Relaxed structures from a DFT study of Hf(NMe2)4 adsorbed on θ-TaN(0001), with a full layer of NH in the places of the next N

They can include metastable forms and reference structures, such as a clean host or a free molecule. Learned potentials proposed many of the starting structures, and made any amorphous part.

A slab (C8H36HfN52Ta48), relaxed in r2SCAN+rVV10 with the first 36 atoms held:
145
Lattice="10.1499 0 0 -5.0749 8.79 0 0 0 35" pbc="T T F"
Ta 0 0 5
Ta 5.075 0 5
Ta 2.537 1.465 5
Ta 7.612 1.465 5
Ta 0 2.93 5
Ta 5.075 2.93 5
Ta -2.537 4.395 5
Ta 2.537 4.395 5
Ta 0 5.86 5
Ta 5.075 5.86 5
Ta -2.537 7.325 5
Ta 2.537 7.325 5
N 3.383 0 6.44
N 8.458 0 6.44
N 0.846 1.465 6.44
N 5.921 1.465 6.44
N -1.692 2.93 6.44
N 3.383 2.93 6.44
N 0.846 4.395 6.44
N 5.921 4.395 6.44
N -1.692 5.86 6.44
N 3.383 5.86 6.44
N -4.229 7.325 6.44
N 0.846 7.325 6.44
Ta 0 0 7.88
Ta 5.075 0 7.88
Ta 2.537 1.465 7.88
Ta 7.612 1.465 7.88
Ta 0 2.93 7.88
Ta 5.075 2.93 7.88
Ta -2.537 4.395 7.88
Ta 2.537 4.395 7.88
Ta 0 5.86 7.88
Ta 5.075 5.86 7.88
Ta -2.537 7.325 7.88
Ta 2.537 7.325 7.88
N 3.383 0 9.313
N 0.846 1.465 9.313
N 5.92 1.465 9.313
N -1.692 2.93 9.313
N 3.383 2.929 9.313
N 0.846 4.395 9.312
N 5.921 4.395 9.313
N -1.692 5.859 9.313
N 3.383 5.86 9.313
N -4.229 7.324 9.312
N 0.846 7.324 9.313
N 3.383 8.789 9.313
Ta 2.537 1.464 10.771
Ta 7.611 1.463 10.769
Ta -0.001 2.929 10.769
Ta 5.074 2.929 10.77
Ta 2.537 4.394 10.77
Ta 7.611 4.394 10.771
Ta -0.001 5.859 10.77
Ta 5.074 5.859 10.77
Ta -2.538 7.324 10.77
Ta 2.537 7.324 10.771
Ta -0.001 8.789 10.77
Ta 5.074 8.789 10.769
N 3.384 0.001 12.176
N 0.846 1.465 12.174
N 5.919 1.463 12.175
N 3.383 2.929 12.176
N 8.457 2.93 12.174
N 0.845 4.395 12.173
N 5.921 4.395 12.176
N -1.694 5.86 12.176
N 3.382 5.86 12.176
N -4.229 7.324 12.174
N 0.845 7.323 12.176
N 3.383 8.788 12.174
Ta 2.537 1.464 13.646
Ta 7.61 1.462 13.633
Ta -0.001 2.931 13.633
Ta 5.075 2.928 13.636
Ta 2.536 4.393 13.635
Ta 7.611 4.394 13.646
Ta -0.005 5.856 13.635
Ta 5.074 5.86 13.638
Ta -2.539 7.326 13.636
Ta 2.535 7.323 13.646
Ta -5.075 8.788 13.632
Ta 0.001 8.787 13.639
N 8.466 0.007 14.867
N 0.837 1.468 14.866
N 5.922 1.466 14.87
N 3.387 2.938 14.874
N 8.462 2.921 14.867
N 0.847 4.396 14.87
N 5.916 4.396 14.876
N -1.691 5.868 14.87
N 3.385 5.856 14.875
N -4.229 7.328 14.87
N 0.84 7.321 14.872
N -1.688 8.789 14.875
H 8.492 0.034 15.876
H 0.8 1.472 15.875
H 5.921 1.469 15.882
H -1.663 2.892 15.877
H 3.413 2.985 15.884
H 0.854 4.422 15.882
H 5.884 4.404 15.888
H 3.401 5.827 15.887
H -1.704 5.938 15.881
H -4.21 7.337 15.882
H 0.803 7.272 15.883
H -1.645 8.787 15.888
H 2.395 1.702 17.132
H 7.612 4.235 17.131
H 2.709 7.327 17.188
H 1.744 8.757 17.525
H 4.791 2.132 17.735
H -0.865 4.407 17.657
H 1.603 0.26 17.762
H 5.949 6.003 17.782
C 2.306 1.058 18.017
C -1.903 4.542 17.974
C 2.116 7.829 17.966
H 1.968 5.118 18.105
N -2.154 5.917 18.343
N 3.59 0.511 18.398
N 1.025 6.992 18.411
C 4.559 1.561 18.648
C 6.598 6.132 18.664
H 1.866 1.66 18.828
H -2.106 3.852 18.81
H 2.802 8.085 18.792
C 1.514 5.72 18.909
Hf -0.909 7.421 18.912
H 5.504 1.148 19.023
H -3.717 7.146 19.047
H 0.701 5.122 19.338
H 4.197 2.278 19.402
H 6.247 5.434 19.44
H 2.272 5.85 19.697
H -1.324 5.258 20.994
N -1.049 7.34 20.95
H 4.25 0.611 21.292
C -1.197 6.1 21.68
C -0.924 8.467 21.849
H -0.323 5.886 22.317
H -2.078 6.122 22.341
H -0.047 8.374 22.508
H -1.806 8.564 22.501

A slab (C8H36HfN52Ta48), relaxed in r2SCAN+rVV10 with the first 36 atoms held:
145
Lattice="10.1499 0 0 -5.0749 8.79 0 0 0 35" pbc="T T F"
Ta 0 0 5
Ta 5.075 0 5
Ta 2.537 1.465 5
Ta 7.612 1.465 5
Ta 0 2.93 5
Ta 5.075 2.93 5
Ta -2.537 4.395 5
Ta 2.537 4.395 5
Ta 0 5.86 5
Ta 5.075 5.86 5
Ta -2.537 7.325 5
Ta 2.537 7.325 5
N 3.383 0 6.44
N 8.458 0 6.44
N 0.846 1.465 6.44
N 5.921 1.465 6.44
N -1.692 2.93 6.44
N 3.383 2.93 6.44
N 0.846 4.395 6.44
N 5.921 4.395 6.44
N -1.692 5.86 6.44
N 3.383 5.86 6.44
N -4.229 7.325 6.44
N 0.846 7.325 6.44
Ta 0 0 7.88
Ta 5.075 0 7.88
Ta 2.537 1.465 7.88
Ta 7.612 1.465 7.88
Ta 0 2.93 7.88
Ta 5.075 2.93 7.88
Ta -2.537 4.395 7.88
Ta 2.537 4.395 7.88
Ta 0 5.86 7.88
Ta 5.075 5.86 7.88
Ta -2.537 7.325 7.88
Ta 2.537 7.325 7.88
N 3.383 -0.001 9.313
N 8.457 0 9.313
N 0.846 1.465 9.313
N 5.921 1.464 9.313
N -1.692 2.929 9.313
N 3.382 2.929 9.312
N 0.846 4.394 9.313
N 5.921 4.395 9.312
N -1.692 5.859 9.313
N 3.383 5.86 9.313
N -4.229 7.324 9.313
N 0.846 7.325 9.313
Ta 2.537 1.464 10.77
Ta 7.611 1.464 10.77
Ta -0.001 2.929 10.77
Ta 5.074 2.929 10.767
Ta 2.536 4.394 10.771
Ta 7.612 4.394 10.771
Ta -0.001 5.859 10.769
Ta 5.074 5.859 10.77
Ta -2.538 7.323 10.77
Ta 2.536 7.324 10.771
Ta -0.001 8.789 10.771
Ta 5.074 8.788 10.768
N 8.457 -0.001 12.174
N 0.846 1.464 12.174
N 5.92 1.463 12.174
N 3.381 2.929 12.173
N 8.457 2.93 12.177
N 0.845 4.394 12.175
N 5.921 4.396 12.174
N -1.692 5.859 12.175
N 3.382 5.859 12.177
N -4.229 7.324 12.174
N 0.846 7.324 12.176
N -1.691 8.789 12.177
Ta 2.536 1.463 13.641
Ta 7.611 1.463 13.642
Ta 0 2.927 13.639
Ta 5.074 2.929 13.621
Ta -2.538 4.395 13.644
Ta 2.534 4.393 13.643
Ta 0 5.857 13.631
Ta 5.074 5.86 13.641
Ta -2.539 7.322 13.639
Ta 2.536 7.325 13.641
Ta 0 8.788 13.644
Ta 5.074 8.788 13.627
N 3.384 0.001 14.878
N 8.466 0.002 14.871
N 0.843 1.459 14.871
N 5.917 1.477 14.864
N -1.691 2.931 14.878
N 3.394 2.929 14.865
N 0.842 4.398 14.87
N 5.914 4.388 14.865
N -1.685 5.865 14.869
N 3.384 5.86 14.878
N -4.231 7.333 14.87
N 0.845 7.321 14.871
H 8.521 0.008 15.882
H 0.824 1.43 15.882
H 5.892 1.527 15.873
H -1.674 2.941 15.89
H 3.438 2.935 15.874
H 0.782 4.412 15.882
H 5.894 4.358 15.874
H -1.637 5.923 15.88
H 3.378 5.861 15.89
H 0.857 7.271 15.883
H -4.239 7.382 15.881
H -1.69 8.779 15.891
H 6.829 0.219 17.11
H 6.576 5.853 17.148
H 1.823 2.76 17.165
H 2.564 4.284 17.635
H 7.554 4.449 17.551
H 5.171 0.14 17.7
H 3.345 7.152 17.722
H -0.485 2.265 17.837
C -2.978 5.392 17.949
H -2.822 8.119 17.931
C 1.91 3.482 17.989
C 1.136 8.746 17.979
N 0.613 3.999 18.366
N -1.894 6.257 18.359
N 1.329 7.364 18.358
C 2.725 7.075 18.629
C -0.291 2.916 18.706
H 6.479 0.64 18.8
H 2.409 2.97 18.828
H 6.486 5.169 18.784
C -2.387 7.557 18.775
Hf 0.041 5.893 18.889
H -1.262 3.297 19.041
H 2.849 6.061 19.029
H -1.579 8.17 19.192
H 3.143 7.767 19.377
H 0.109 2.281 19.512
H -3.162 7.473 19.553
N 0.036 6.036 20.927
H -1.414 4.516 21.08
H 1.412 7.601 21.154
C -0.822 5.18 21.718
C 0.785 6.947 21.763
H -1.531 5.764 22.325
H -0.248 4.543 22.409
H 0.119 7.586 22.364
H 1.438 6.414 22.471

A slab (C8H36HfN52Ta48), relaxed in r2SCAN+rVV10 with the first 36 atoms held:
145
Lattice="10.1499 0 0 -5.0749 8.79 0 0 0 35" pbc="T T F"
Ta 0 0 5
Ta 5.075 0 5
Ta 2.537 1.465 5
Ta 7.612 1.465 5
Ta 0 2.93 5
Ta 5.075 2.93 5
Ta -2.537 4.395 5
Ta 2.537 4.395 5
Ta 0 5.86 5
Ta 5.075 5.86 5
Ta -2.537 7.325 5
Ta 2.537 7.325 5
N 3.383 0 6.44
N 8.458 0 6.44
N 0.846 1.465 6.44
N 5.921 1.465 6.44
N -1.692 2.93 6.44
N 3.383 2.93 6.44
N 0.846 4.395 6.44
N 5.921 4.395 6.44
N -1.692 5.86 6.44
N 3.383 5.86 6.44
N -4.229 7.325 6.44
N 0.846 7.325 6.44
Ta 0 0 7.88
Ta 5.075 0 7.88
Ta 2.537 1.465 7.88
Ta 7.612 1.465 7.88
Ta 0 2.93 7.88
Ta 5.075 2.93 7.88
Ta -2.537 4.395 7.88
Ta 2.537 4.395 7.88
Ta 0 5.86 7.88
Ta 5.075 5.86 7.88
Ta -2.537 7.325 7.88
Ta 2.537 7.325 7.88
N 3.383 0 9.313
N 0.846 1.464 9.313
N 5.92 1.464 9.312
N -1.692 2.93 9.312
N 3.383 2.929 9.313
N 0.845 4.395 9.313
N 5.921 4.394 9.313
N -1.692 5.859 9.313
N 3.383 5.86 9.313
N -4.23 7.324 9.313
N 0.845 7.324 9.313
N 3.383 8.789 9.312
Ta 2.537 1.464 10.77
Ta 7.611 1.463 10.767
Ta -0.001 2.929 10.769
Ta 5.074 2.929 10.77
Ta 2.537 4.394 10.769
Ta 7.612 4.394 10.771
Ta -0.001 5.859 10.771
Ta 5.074 5.858 10.77
Ta -2.538 7.323 10.77
Ta 2.536 7.323 10.77
Ta -0.001 8.788 10.771
Ta 5.074 8.788 10.77
N 3.382 -0.001 12.176
N 0.846 1.463 12.175
N 5.918 1.463 12.174
N -1.691 2.93 12.173
N 3.383 2.93 12.174
N 0.845 4.395 12.174
N 5.922 4.393 12.178
N -1.692 5.859 12.177
N 3.383 5.86 12.174
N 0.844 7.324 12.178
N 5.92 7.324 12.175
N 3.384 8.787 12.173
Ta 2.538 1.464 13.64
Ta 7.611 1.462 13.621
Ta 0 2.928 13.635
Ta 5.074 2.927 13.641
Ta -2.536 4.393 13.647
Ta 2.536 4.396 13.631
Ta -0.002 5.857 13.644
Ta 5.074 5.857 13.639
Ta -2.539 7.323 13.631
Ta 2.536 7.322 13.639
Ta -0.004 8.788 13.643
Ta 5.074 8.787 13.643
N 8.452 0.007 14.862
N 0.846 1.467 14.875
N 5.932 1.465 14.865
N 3.38 2.938 14.87
N 8.461 2.917 14.864
N 0.851 4.391 14.87
N 5.921 4.396 14.877
N -1.692 5.867 14.874
N 3.383 5.857 14.871
N -4.225 7.323 14.872
N 0.847 7.329 14.878
N -1.697 8.788 14.871
H 8.426 0.038 15.871
H 0.863 1.476 15.886
H 5.987 1.47 15.874
H 8.478 2.851 15.873
H 3.361 2.993 15.879
H 0.866 4.372 15.882
H 5.922 4.415 15.889
H 3.382 5.838 15.883
H -1.714 5.959 15.883
H -4.205 7.29 15.885
H 0.853 7.339 15.891
H -1.751 8.78 15.883
H 4.344 1.672 17.084
H -1.961 4.276 17.106
H 3.914 7.451 17.328
H 10.081 0.04 17.398
H 0.168 5.718 17.407
H 1.973 2.293 17.665
H 5.034 0.213 17.788
C 4.38 1.065 17.999
C 4.505 8.077 18.014
C -2.263 4.642 18.096
H 6.795 4.679 18.111
N 3.061 0.618 18.389
N -1.707 5.949 18.372
C -0.259 5.932 18.399
C 2.162 1.738 18.598
H 0.139 6.902 18.723
N 5.463 7.284 18.747
H 3.795 8.593 18.682
H 4.852 1.673 18.787
H -1.934 3.899 18.842
H 4.292 5.522 18.837
H 1.189 1.399 18.975
Hf -2.69 7.597 19.033
H 0.125 5.175 19.101
H 2.565 2.455 19.33
C 4.812 6.232 19.502
H 5.538 5.661 20.09
H 4.065 6.633 20.204
N -2.335 7.531 21.042
H -2.155 5.441 21.138
H 2.652 0.823 21.318
C -2.163 6.311 21.801
C -2.297 8.696 21.9
H -1.214 6.311 22.359
H -1.338 8.775 22.436
H -2.969 6.167 22.538
H -3.091 8.671 22.661

A slab (C8H36HfN52Ta48), relaxed in r2SCAN+rVV10 with the first 36 atoms held:
145
Lattice="10.1499 0 0 -5.0749 8.79 0 0 0 35" pbc="T T F"
Ta 0 0 5
Ta 5.075 0 5
Ta 2.537 1.465 5
Ta 7.612 1.465 5
Ta 0 2.93 5
Ta 5.075 2.93 5
Ta -2.537 4.395 5
Ta 2.537 4.395 5
Ta 0 5.86 5
Ta 5.075 5.86 5
Ta -2.537 7.325 5
Ta 2.537 7.325 5
N 3.383 0 6.44
N 8.458 0 6.44
N 0.846 1.465 6.44
N 5.921 1.465 6.44
N -1.692 2.93 6.44
N 3.383 2.93 6.44
N 0.846 4.395 6.44
N 5.921 4.395 6.44
N -1.692 5.86 6.44
N 3.383 5.86 6.44
N -4.229 7.325 6.44
N 0.846 7.325 6.44
Ta 0 0 7.88
Ta 5.075 0 7.88
Ta 2.537 1.465 7.88
Ta 7.612 1.465 7.88
Ta 0 2.93 7.88
Ta 5.075 2.93 7.88
Ta -2.537 4.395 7.88
Ta 2.537 4.395 7.88
Ta 0 5.86 7.88
Ta 5.075 5.86 7.88
Ta -2.537 7.325 7.88
Ta 2.537 7.325 7.88
N 3.383 0 9.313
N 8.458 0 9.313
N 0.846 1.464 9.313
N 5.92 1.464 9.313
N -1.692 2.929 9.313
N 3.383 2.929 9.312
N 0.845 4.395 9.312
N 5.921 4.395 9.313
N -1.692 5.859 9.313
N 3.383 5.86 9.312
N -4.229 7.325 9.313
N 0.845 7.325 9.313
Ta 2.537 1.464 10.771
Ta 7.612 1.463 10.771
Ta -0.001 2.929 10.77
Ta 5.075 2.928 10.769
Ta 2.537 4.394 10.768
Ta 7.611 4.393 10.771
Ta -0.001 5.859 10.769
Ta 5.075 5.859 10.769
Ta -2.538 7.324 10.77
Ta 2.536 7.324 10.77
Ta -5.075 8.789 10.77
Ta -0.001 8.788 10.773
N 3.383 -0.001 12.179
N 0.846 1.465 12.176
N 5.92 1.462 12.176
N 3.383 2.929 12.173
N 8.457 2.929 12.176
N 0.846 4.395 12.172
N 5.921 4.395 12.174
N -1.694 5.858 12.175
N 3.383 5.861 12.172
N -4.229 7.325 12.175
N 0.845 7.324 12.177
N 3.385 8.789 12.176
Ta 2.539 1.465 13.643
Ta 7.612 1.46 13.637
Ta -0.002 2.931 13.635
Ta 5.075 2.926 13.63
Ta 2.539 4.395 13.63
Ta 7.611 4.393 13.647
Ta -0.006 5.856 13.633
Ta 5.074 5.86 13.635
Ta -2.538 7.323 13.636
Ta 2.537 7.325 13.638
Ta -5.073 8.789 13.64
Ta -0.002 8.787 13.65
N 8.461 0.002 14.875
N 0.843 1.471 14.87
N 5.923 1.472 14.872
N 3.388 2.94 14.866
N 8.459 2.926 14.875
N 0.856 4.399 14.86
N 5.913 4.395 14.868
N -1.69 5.863 14.874
N 3.384 5.859 14.87
N -4.227 7.324 14.871
N 0.848 7.314 14.87
N -1.696 8.789 14.881
H 8.464 0.009 15.887
H 0.809 1.498 15.88
H 5.933 1.52 15.882
H 8.465 2.905 15.886
H 3.419 2.975 15.876
H 0.901 4.42 15.869
H 5.875 4.409 15.879
H -1.664 5.915 15.888
H 3.39 5.862 15.883
H -4.202 7.307 15.882
H 0.863 7.26 15.878
H -1.764 8.77 15.893
H 2.331 1.806 17.169
H 7.356 4.425 17.244
H -0.409 4.22 17.293
H 0.171 8.675 17.257
H 0.488 0.05 17.353
H 1.812 8.184 17.698
H 6.295 1.009 18.131
C 0.928 8.738 18.054
C 2.619 1.52 18.191
C -2.749 4.913 18.229
H 3.694 1.698 18.293
C -0.374 4.755 18.254
H 0.567 5.31 18.303
H 6.534 5.578 18.303
N -1.509 5.645 18.396
C -4.203 8.683 18.373
N 2.297 0.135 18.471
H 5.703 7.654 18.659
H 2.099 2.203 18.883
H 0.304 0.558 19.044
H -0.356 3.985 19.045
H 7.284 4.128 18.994
Hf -1.481 7.526 19.212
N 0.421 8.222 19.307
H 2.302 7.755 20.148
C 1.387 8.324 20.375
H 6.766 0.577 20.547
N -2.095 7.203 21.118
H -1.338 5.246 21.209
H 0.966 7.936 21.304
H 2.068 0.288 21.357
C -1.878 5.962 21.833
C -2.836 8.157 21.918
H -2.829 5.495 22.134
H -3.817 7.757 22.219
H -1.292 6.12 22.751
H -2.296 8.417 22.84

A slab (C8H36HfN52Ta48), relaxed in rev-vdW-DF2 with the first 36 atoms held:
145
Lattice="10.1844 0 0 -5.0922 8.8199 0 0 0 35.119" pbc="T T F"
Ta 0 0 5.017
Ta 5.092 0 5.017
Ta 2.546 1.47 5.017
Ta 7.638 1.47 5.017
Ta 0 2.94 5.017
Ta 5.092 2.94 5.017
Ta -2.546 4.41 5.017
Ta 2.546 4.41 5.017
Ta 0 5.88 5.017
Ta 5.092 5.88 5.017
Ta -2.546 7.35 5.017
Ta 2.546 7.35 5.017
N 3.394 0 6.462
N 8.487 0 6.462
N 0.849 1.47 6.462
N 5.941 1.47 6.462
N -1.698 2.94 6.462
N 3.395 2.94 6.462
N 0.849 4.41 6.462
N 5.941 4.41 6.462
N -1.698 5.88 6.462
N 3.394 5.88 6.462
N -4.243 7.35 6.462
N 0.849 7.35 6.462
Ta 0 0 7.907
Ta 5.092 0 7.907
Ta 2.546 1.47 7.907
Ta 7.638 1.47 7.907
Ta 0 2.94 7.907
Ta 5.092 2.94 7.907
Ta -2.546 4.41 7.907
Ta 2.546 4.41 7.907
Ta 0 5.88 7.907
Ta 5.092 5.88 7.907
Ta -2.546 7.35 7.907
Ta 2.546 7.35 7.907
N 3.395 0 9.345
N 8.487 -0.001 9.344
N 0.849 1.47 9.345
N 5.941 1.47 9.345
N -1.698 2.94 9.345
N 3.395 2.94 9.345
N 0.849 4.41 9.344
N 5.941 4.41 9.345
N -1.698 5.88 9.345
N 3.395 5.88 9.345
N -4.244 7.35 9.344
N 0.849 7.35 9.345
Ta 2.546 1.469 10.807
Ta 7.638 1.469 10.805
Ta 0 2.939 10.805
Ta 5.092 2.939 10.807
Ta 2.546 4.409 10.806
Ta 7.638 4.409 10.807
Ta -0.001 5.879 10.806
Ta 5.092 5.879 10.807
Ta -2.546 7.349 10.806
Ta 2.546 7.349 10.807
Ta -5.092 8.819 10.805
Ta 0 8.819 10.807
N 3.396 0.001 12.217
N 0.85 1.471 12.215
N 5.94 1.469 12.215
N -1.698 2.941 12.215
N 3.395 2.94 12.216
N 0.849 4.411 12.214
N 5.942 4.41 12.217
N -1.699 5.88 12.216
N 3.395 5.881 12.216
N -4.243 7.35 12.215
N 0.849 7.348 12.217
N 3.395 8.819 12.215
Ta 2.547 1.47 13.69
Ta 7.637 1.468 13.677
Ta 0 2.941 13.678
Ta 5.093 2.939 13.682
Ta -2.547 4.409 13.69
Ta 2.546 4.409 13.68
Ta -0.003 5.878 13.68
Ta 5.092 5.88 13.682
Ta 2.545 7.348 13.689
Ta -2.547 7.352 13.68
Ta -5.091 8.819 13.677
Ta 0.001 8.817 13.683
N 8.494 0.007 14.918
N 0.842 1.473 14.918
N 5.943 1.471 14.921
N -1.694 2.932 14.918
N 3.399 2.947 14.925
N 0.85 4.411 14.921
N 5.937 4.412 14.927
N -1.697 5.888 14.922
N 3.397 5.877 14.925
N 0.845 7.347 14.924
N -4.243 7.353 14.921
N -1.693 8.819 14.925
H 8.516 0.031 15.937
H 0.81 1.476 15.938
H 5.945 1.474 15.943
H -1.674 2.906 15.938
H 3.416 2.985 15.946
H 0.856 4.432 15.943
H 5.913 4.418 15.948
H 3.411 5.854 15.947
H -1.707 5.956 15.942
H 0.813 7.301 15.944
H -4.228 7.359 15.943
H -1.651 8.812 15.947
H 2.4 1.687 17.271
H 7.67 4.246 17.253
H 2.758 7.351 17.311
H 1.773 8.775 17.692
H 4.822 2.159 17.81
H -0.832 4.44 17.788
H 5.979 6.006 17.899
H 1.639 0.235 17.957
C -1.88 4.567 18.103
C 2.156 7.83 18.108
C 2.349 1.048 18.174
H 2.048 5.112 18.162
N 3.656 0.518 18.521
N -2.15 5.944 18.471
N 1.07 6.967 18.537
C 4.619 1.588 18.74
C 6.628 6.138 18.791
H -2.081 3.869 18.946
H 2.848 8.071 18.945
H 1.929 1.665 18.997
C 1.582 5.684 18.993
Hf -0.87 7.442 19.029
H 5.585 1.191 19.101
H -3.74 7.152 19.188
H 0.777 5.053 19.408
H 4.259 2.312 19.5
H 6.281 5.42 19.564
H 2.349 5.802 19.786
H -1.091 5.276 21.12
N -1.025 7.389 21.076
H 4.071 0.653 21.411
C -1.058 6.136 21.808
C -1.029 8.528 21.974
H -0.17 6.01 22.463
H -1.953 6.069 22.461
H -1.931 8.533 22.621
H -0.149 8.528 22.65

A slab (C8H36HfN52Ta48), relaxed in vdW-DF2 with the first 36 atoms held:
145
Lattice="10.427 0 0 -5.2135 9.03 0 0 0 35.9555" pbc="T T F"
Ta 0 0 5.136
Ta 5.214 0 5.136
Ta 2.606 1.505 5.136
Ta 7.82 1.505 5.136
Ta 0 3.01 5.136
Ta 5.214 3.01 5.136
Ta -2.606 4.515 5.136
Ta 2.606 4.515 5.136
Ta 0 6.02 5.136
Ta 5.213 6.02 5.136
Ta -2.606 7.525 5.136
Ta 2.606 7.525 5.136
N 3.475 0 6.616
N 8.689 0 6.616
N 0.869 1.505 6.616
N 6.083 1.505 6.616
N -1.738 3.01 6.616
N 3.475 3.01 6.616
N 0.869 4.515 6.616
N 6.083 4.515 6.616
N -1.738 6.02 6.616
N 3.475 6.02 6.616
N -4.345 7.525 6.616
N 0.869 7.525 6.616
Ta 0 0 8.095
Ta 5.214 0 8.095
Ta 2.606 1.505 8.095
Ta 7.82 1.505 8.095
Ta 0 3.01 8.095
Ta 5.214 3.01 8.095
Ta -2.606 4.515 8.095
Ta 2.606 4.515 8.095
Ta 0 6.02 8.095
Ta 5.213 6.02 8.095
Ta -2.606 7.525 8.095
Ta 2.606 7.525 8.095
N 3.475 0 9.566
N 8.689 -0.001 9.566
N 0.869 1.504 9.566
N 6.082 1.504 9.566
N -1.738 3.01 9.566
N 3.475 3.009 9.566
N 0.869 4.514 9.566
N 6.082 4.514 9.566
N -1.738 6.019 9.566
N 3.475 6.019 9.566
N -4.345 7.524 9.566
N 0.869 7.524 9.566
Ta 2.606 1.504 11.066
Ta 7.819 1.504 11.064
Ta -0.001 3.009 11.064
Ta 5.213 3.009 11.065
Ta 2.606 4.513 11.065
Ta 7.819 4.513 11.066
Ta -0.001 6.018 11.064
Ta 5.213 6.019 11.065
Ta -2.608 7.524 11.064
Ta 2.606 7.524 11.066
Ta -0.001 9.029 11.065
Ta 5.213 9.029 11.064
N 3.476 0 12.507
N 0.869 1.504 12.506
N 6.082 1.504 12.507
N 3.475 3.009 12.508
N 8.688 3.009 12.506
N 0.869 4.514 12.506
N 6.082 4.514 12.508
N -1.74 6.02 12.506
N 3.475 6.019 12.508
N 0.868 7.523 12.507
N 6.082 7.524 12.506
N 3.475 9.028 12.506
Ta 2.607 1.503 14.016
Ta 7.818 1.502 14.007
Ta -0.001 3.009 14.008
Ta 5.213 3.008 14.011
Ta 2.606 4.513 14.01
Ta 7.819 4.513 14.016
Ta -0.004 6.016 14.007
Ta 5.212 6.018 14.011
Ta -2.609 7.525 14.007
Ta 2.605 7.523 14.016
Ta 0.001 9.027 14.01
Ta 5.213 9.028 14.008
N 8.694 0.004 15.259
N 0.863 1.506 15.259
N 6.084 1.505 15.261
N 3.478 3.013 15.264
N 8.691 3.003 15.257
N 0.869 4.515 15.261
N 6.08 4.516 15.265
N -1.738 6.027 15.257
N 3.477 6.017 15.264
N -4.344 7.526 15.261
N 0.863 7.521 15.259
N -1.734 9.027 15.261
H 8.709 0.018 16.274
H 0.841 1.51 16.274
H 6.086 1.506 16.278
H -1.724 2.984 16.273
H 3.487 3.038 16.281
H 0.872 4.53 16.278
H 6.063 4.519 16.282
H 3.488 6.002 16.281
H -1.746 6.081 16.272
H -4.334 7.528 16.278
H 0.834 7.484 16.274
H -1.698 9.015 16.277
H 2.47 1.618 17.719
H 7.882 4.37 17.69
H 2.742 7.48 17.748
H 4.901 2.139 18.206
H -0.879 4.589 18.229
H 1.762 8.884 18.169
H 6.155 6.098 18.304
H 1.75 0.165 18.421
C -1.922 4.693 18.535
C 2.44 0.99 18.619
H 2.057 5.21 18.568
C 2.156 7.941 18.556
N -2.221 6.083 18.914
N 3.778 0.48 18.962
N 1.066 7.055 18.994
C 4.732 1.589 19.145
C 6.77 6.245 19.206
H 2.022 1.6 19.437
H -2.112 3.995 19.369
C 1.604 5.749 19.416
H 2.853 8.168 19.381
H 5.703 1.22 19.492
Hf -0.894 7.58 19.499
H -3.868 7.248 19.591
H 0.815 5.11 19.825
H 4.368 2.313 19.892
H 6.428 5.524 19.966
H 2.377 5.859 20.192
N -1.066 7.554 21.579
H -0.988 5.435 21.664
H 4.013 0.612 21.906
C -1.024 6.296 22.339
C -1.153 8.713 22.478
H -1.915 6.18 22.975
H -0.143 6.242 22.998
H -2.053 8.662 23.111
H -0.285 8.773 23.153

A slab (H12N48Ta48), relaxed in rev-vdW-DF2 with the first 36 atoms held:
108
Lattice="10.1844 0 0 -5.0922 8.8199 0 0 0 35.119" pbc="T T F"
Ta 0 0 5.017
Ta 5.092 0 5.017
Ta 2.546 1.47 5.017
Ta 7.638 1.47 5.017
Ta 0 2.94 5.017
Ta 5.092 2.94 5.017
Ta -2.546 4.41 5.017
Ta 2.546 4.41 5.017
Ta 0 5.88 5.017
Ta 5.092 5.88 5.017
Ta -2.546 7.35 5.017
Ta 2.546 7.35 5.017
N 3.394 0 6.462
N 8.487 0 6.462
N 0.849 1.47 6.462
N 5.941 1.47 6.462
N -1.698 2.94 6.462
N 3.395 2.94 6.462
N 0.849 4.41 6.462
N 5.941 4.41 6.462
N -1.698 5.88 6.462
N 3.394 5.88 6.462
N -4.243 7.35 6.462
N 0.849 7.35 6.462
Ta 0 0 7.907
Ta 5.092 0 7.907
Ta 2.546 1.47 7.907
Ta 7.638 1.47 7.907
Ta 0 2.94 7.907
Ta 5.092 2.94 7.907
Ta -2.546 4.41 7.907
Ta 2.546 4.41 7.907
Ta 0 5.88 7.907
Ta 5.092 5.88 7.907
Ta -2.546 7.35 7.907
Ta 2.546 7.35 7.907
N 3.395 0 9.345
N 8.487 0 9.345
N 0.848 1.47 9.345
N 5.941 1.47 9.345
N -1.698 2.94 9.345
N 3.395 2.94 9.345
N 0.849 4.41 9.346
N 5.941 4.41 9.345
N -1.697 5.88 9.346
N 3.395 5.88 9.345
N -4.244 7.35 9.345
N 0.849 7.35 9.346
Ta 0 -0.001 10.808
Ta 5.092 -0.001 10.808
Ta 2.546 1.469 10.808
Ta 7.638 1.469 10.808
Ta -0.001 2.939 10.808
Ta 5.092 2.939 10.808
Ta -2.546 4.409 10.808
Ta 2.546 4.409 10.808
Ta -0.001 5.879 10.808
Ta 5.092 5.879 10.808
Ta -2.546 7.349 10.808
Ta 2.546 7.349 10.808
N 3.395 0 12.218
N 8.487 0 12.218
N 0.849 1.47 12.218
N 5.941 1.47 12.218
N -1.697 2.94 12.218
N 3.395 2.94 12.218
N 0.849 4.41 12.218
N 5.941 4.41 12.218
N -1.697 5.88 12.218
N 3.395 5.88 12.218
N -4.244 7.35 12.218
N 0.849 7.35 12.218
Ta -0.001 -0.001 13.685
Ta 5.092 -0.001 13.685
Ta 2.546 1.469 13.685
Ta 7.638 1.469 13.685
Ta -0.001 2.939 13.685
Ta 5.092 2.939 13.685
Ta -2.546 4.409 13.685
Ta 2.546 4.409 13.685
Ta -0.001 5.879 13.685
Ta 5.092 5.879 13.685
Ta -2.547 7.349 13.685
Ta 2.546 7.349 13.685
N 3.396 0.002 14.925
N 8.488 0.002 14.925
N 0.85 1.472 14.925
N 5.942 1.472 14.925
N -1.697 2.942 14.925
N 3.396 2.942 14.925
N 0.849 4.411 14.925
N 5.942 4.411 14.925
N -1.697 5.881 14.925
N 3.395 5.881 14.925
N -4.243 7.352 14.925
N 0.849 7.352 14.925
H 3.398 0.006 15.947
H 8.49 0.006 15.947
H 0.852 1.476 15.947
H 5.944 1.476 15.947
H -1.694 2.946 15.947
H 3.398 2.946 15.947
H 0.852 4.416 15.947
H 5.944 4.416 15.947
H -1.694 5.886 15.947
H 3.398 5.886 15.947
H -4.24 7.356 15.947
H 0.852 7.356 15.947
